Relaxed crystal structures

Li4Mn2(PO4)3 (P-1), relaxed in r2SCAN+U:
{"group": "P-1", "cell": {"a": 8.247, "b": 8.444, "c": 9.185, "alpha": 92.59, "beta": 114.92, "gamma": 119.86}, "sites": [["Li", "2i", 0.0885, 0.3469, 0.1709], ["Li", "2i", 0.1981, 0.2655, 0.8757], ["Li", "2i", 0.3243, 0.7931, 0.5932], ["Li", "2i", 0.3704, 0.0539, 0.0971], ["Mn", "2i", 0.2903, 0.1489, 0.4401], ["Mn", "2i", 0.3133, 0.6493, 0.9746], ["P", "2i", 0.1898, 0.7411, 0.238], ["P", "2i", 0.2195, 0.9538, 0.7546], ["P", "2i", 0.4895, 0.5517, 0.7538], ["O", "2i", -0.0006, 0.14, 0.255], ["O", "2i", 0.0053, 0.5222, 0.1663], ["O", "2i", 0.1064, 0.8642, 0.2459], ["O", "2i", 0.2127, 0.9686, 0.589], ["O", "2i", 0.2706, 0.7917, 0.1079], ["O", "2i", 0.3043, 0.4304, 0.1086], ["O", "2i", 0.3212, 0.841, 0.8184], ["O", "2i", 0.3359, 0.5045, 0.8274], ["O", "2i", 0.367, 0.1585, 0.8966], ["O", "2i", 0.3686, 0.3929, 0.5917], ["O", "2i", 0.3712, 0.78, 0.4087], ["O", "2i", 0.4387, 0.2496, 0.2721]]}

Li4Mn3O7 (P-1), relaxed in r2SCAN+U:
{"group": "P-1", "cell": {"a": 5.283, "b": 6.397, "c": 7.678, "alpha": 87.63, "beta": 73.63, "gamma": 85.69}, "sites": [["Li", "1a", 0, 0, 0], ["Li", "1f", 0.5, 0, 0.5], ["Li", "2i", 0.0947, 0.8498, 0.3572], ["Li", "2i", 0.2346, 0.565, 0.0787], ["Li", "2i", 0.3442, 0.2705, 0.7955], ["Mn", "2i", 0.1407, 0.7143, 0.7192], ["Mn", "2i", 0.287, 0.4242, 0.4309], ["Mn", "2i", 0.4295, 0.1417, 0.1427], ["O", "2i", 0.055, 0.4323, 0.6738], ["O", "2i", 0.1365, 0.2683, 0.0602], ["O", "2i", 0.1981, 0.1474, 0.3859], ["O", "2i", 0.2834, 0.9673, 0.7627], ["O", "2i", 0.3483, 0.8673, 0.0996], ["O", "2i", 0.3712, 0.7008, 0.472], ["O", "2i", 0.4835, 0.5834, 0.8164]]}

LiMnO(PO4) (P-1), relaxed in r2SCAN+U:
{"group": "P-1", "cell": {"a": 5.089, "b": 5.196, "c": 6.82, "alpha": 106.54, "beta": 106.98, "gamma": 99.7}, "sites": [["Li", "2i", 0.2751, 0.6523, 0.2514], ["Mn", "1a", 0, 0, 0], ["Mn", "1b", 0, 0, 0.5], ["P", "2i", 0.3217, 0.649, 0.757], ["O", "2i", 0.1016, 0.9466, 0.2601], ["O", "2i", 0.1055, 0.666, 0.8764], ["O", "2i", 0.2583, 0.7874, 0.5831], ["O", "2i", 0.3094, 0.3412, 0.648], ["O", "2i", 0.3739, 0.2281, 0.0744]]}

LiMn4O8 (Cm), relaxed in r2SCAN+U:
{"group": "Cm", "cell": {"a": 9.913, "b": 5.696, "c": 5.739, "beta": 122.4}, "sites": [["Li", "2a", 0, 0, 0], ["Mn", "2a", 0.3855, 0, 0.1362], ["Mn", "2a", 0.3819, 0, 0.6288], ["Mn", "4b", 0.1315, 0.2521, 0.6325], ["O", "2a", 0.1262, 0, 0.8435], ["O", "2a", 0.1508, 0, 0.4248], ["O", "2a", 0.6089, 0, 0.8343], ["O", "2a", 0.639, 0, 0.4285], ["O", "4b", 0.3619, 0.2243, 0.8618], ["O", "4b", 0.4043, 0.2217, 0.4095]]}

LiMn4O8 (P212121), relaxed in r2SCAN+U:
{"group": "P2_12_12_1", "cell": {"a": 8.089, "b": 8.084, "c": 8.357}, "sites": [["Li", "4a", 0.0057, 0.0033, 0.5001], ["Mn", "4a", 0.1218, 0.8706, 0.8796], ["Mn", "4a", 0.1221, 0.1268, 0.1253], ["Mn", "4a", 0.1247, 0.3826, 0.3652], ["Mn", "4a", 0.1267, 0.6235, 0.6145], ["O", "4a", 0.1042, 0.112, 0.8991], ["O", "4a", 0.104, 0.8989, 0.1334], ["O", "4a", 0.1153, 0.6156, 0.3865], ["O", "4a", 0.1168, 0.3893, 0.593], ["O", "4a", 0.1348, 0.6317, 0.8473], ["O", "4a", 0.1369, 0.1463, 0.3553], ["O", "4a", 0.1365, 0.3676, 0.1346], ["O", "4a", 0.1462, 0.8574, 0.6203]]}
